Relaxed structures: Fm-3m Ag(110) on I-42d CuGaTe2(110)

4 cells of Ag(110) on 1 of CuGaTe2(110), with [1-11] along [1-11]; the film is strained by +4.0% and +3.7% in the plane and −2.3% along its normal. The learned potential PET-MAD placed the film on the substrate, for up to three pairs of terminations. DFT then relaxed up to 6 Å on each side of the interface, with the rest of the substrate held and the rest of the film rigid, and the same atoms of each slab alone.

The interface (Ag32Cu11Ga11Te22), relaxed in r2SCAN+rVV10:
76
Lattice="7.338 0 0 -2.427 6.925 0 0 0 48" pbc="T T F"
Te 2.336 6.11 7.333
Te -0.088 2.702 7.616
Ga 6.858 0.208 8.277
Cu 2.103 3.822 8.307
Cu 1.431 6.836 9.628
Te 3.663 2.519 9.779
Ga 6.097 3.525 9.813
Te -1.1 6.148 9.871
Cu 0 0.014 11.922
Ga 2.457 3.441 11.926
Te 2.49 6.083 11.862
Te -0.034 2.576 11.977
Ga 3.669 0 14.05
Cu -1.214 3.462 14.05
Te -1.235 6.019 14.001
Te 3.704 2.637 14.099
Te 0.035 2.637 16.123
Ga 0 0 16.172
Cu 2.455 3.462 16.172
Te 2.434 6.019 16.221
Te 3.648 2.557 18.246
Cu 3.669 0 18.295
Ga -1.214 3.462 18.295
Te -1.178 6.099 18.344
Cu 0 0 20.417
Ga 2.455 3.462 20.417
Te 2.491 6.099 20.368
Te -0.021 2.557 20.466
Ga 3.669 0 22.54
Cu -1.214 3.462 22.54
Te -1.235 6.019 22.491
Te 3.704 2.637 22.588
Te 0.014 2.628 24.619
Cu 2.412 3.49 24.596
Te 2.417 6.029 24.725
Ga 4.91 6.913 24.678
Te 3.6 2.579 26.641
Cu 3.648 0.043 26.779
Ga 6.067 3.412 26.785
Te -1.187 6.059 26.861
Cu 4.672 6.86 28.727
Te 0.008 2.536 28.912
Ga 2.736 3.428 29.007
Te 2.207 6.115 29.003
Ag -1.327 5.938 30.891
Ag 6.072 0.708 31.002
Ag 3.691 2.365 31.036
Ag 1.052 4.245 31.025
Ag 1.179 1.557 32.297
Ag 6.061 3.309 32.321
Ag 3.634 5.008 32.283
Ag 1.173 6.756 32.311
Ag 6.043 0.703 33.742
Ag 3.624 2.415 33.75
Ag 1.202 4.147 33.748
Ag -1.256 5.88 33.673
Ag 1.183 1.54 35.117
Ag 6.079 3.301 35.13
Ag 3.65 5.015 35.108
Ag 1.173 6.743 35.125
Ag 6.067 0.689 36.496
Ag 3.626 2.421 36.496
Ag 1.185 4.152 36.496
Ag -1.256 5.883 36.496
Ag 1.18 1.554 37.869
Ag 6.077 3.285 37.869
Ag 3.636 5.016 37.869
Ag 1.195 6.748 37.869
Ag 6.07 0.685 39.363
Ag 3.629 2.417 39.363
Ag 1.188 4.148 39.363
Ag -1.254 5.879 39.363
Ag 1.178 1.55 40.596
Ag 6.074 3.282 40.596
Ag 3.633 5.013 40.596
Ag 1.192 6.744 40.596

The strained slab of Fm-3m Ag(110) alone (Ag32), relaxed in r2SCAN+rVV10:
32
Lattice="7.338 0 0 -2.427 6.925 0 0 0 23.04" pbc="T T F"
Ag 6.058 0.683 6.758
Ag 3.617 2.414 6.758
Ag 1.176 4.146 6.758
Ag -1.266 5.877 6.758
Ag 1.169 1.549 7.991
Ag 6.066 3.28 7.991
Ag 3.625 5.011 7.991
Ag 1.183 6.742 7.991
Ag 6.058 0.683 9.484
Ag 3.617 2.414 9.484
Ag 1.176 4.146 9.484
Ag -1.266 5.877 9.484
Ag 1.168 1.549 10.828
Ag 6.065 3.28 10.828
Ag 3.624 5.011 10.828
Ag 1.183 6.743 10.828
Ag 6.058 0.683 12.229
Ag 3.617 2.414 12.229
Ag 1.176 4.146 12.229
Ag -1.265 5.877 12.229
Ag 1.172 1.548 13.602
Ag 6.068 3.279 13.602
Ag 3.627 5.01 13.602
Ag 1.186 6.742 13.602
Ag 6.061 0.679 15.096
Ag 3.62 2.41 15.096
Ag 1.179 4.142 15.096
Ag -1.263 5.873 15.096
Ag 1.169 1.544 16.329
Ag 6.066 3.275 16.329
Ag 3.624 5.007 16.329
Ag 1.183 6.738 16.329
